Relaxed structures from a DFT study of these cases:
- a (110) superlattice of rock-salt MgO and CaO; 3 and 1 cation planes in turn, stress-free
- rock-salt CaO; stress-free

They can include metastable forms, forms that only their symmetry keeps from distorting, and reference structures, such as a clean host or a free molecule. Many lattices were held, and may come from another functional. Learned potentials proposed many of the starting structures, and made any amorphous part.

A crystal, started in the rock salt structure (CaMg3O4), relaxed in PBEsol with the lattice free:
{"group": "Pmmm", "cell": {"a": 3.067, "b": 4.418, "c": 6.186}, "sites": [["Ca", "1d", 0.5, 0, 0.5], ["Mg", "1b", 0.5, 0, 0], ["Mg", "2r", 0, 0.5, 0.239], ["O", "1f", 0.5, 0.5, 0], ["O", "1h", 0.5, 0.5, 0.5], ["O", "2q", 0, 0, 0.2279]]}

A crystal, started in the rock salt structure (CaMg3O4), relaxed in r2SCAN+rVV10 with the lattice free:
{"group": "Pmmm", "cell": {"a": 3.054, "b": 4.407, "c": 6.174}, "sites": [["Ca", "1d", 0.5, 0, 0.5], ["Mg", "1b", 0.5, 0, 0], ["Mg", "2r", 0, 0.5, 0.2382], ["O", "1f", 0.5, 0.5, 0], ["O", "1h", 0.5, 0.5, 0.5], ["O", "2q", 0, 0, 0.2264]]}

A crystal, started in the rock salt structure (CaMg3O4), relaxed in LDA with the lattice free:
{"group": "Pmmm", "cell": {"a": 3.031, "b": 4.367, "c": 6.116}, "sites": [["Ca", "1d", 0.5, 0, 0.5], ["Mg", "1b", 0.5, 0, 0], ["Mg", "2r", 0, 0.5, 0.2392], ["O", "1f", 0.5, 0.5, 0], ["O", "1h", 0.5, 0.5, 0.5], ["O", "2q", 0, 0, 0.2277]]}
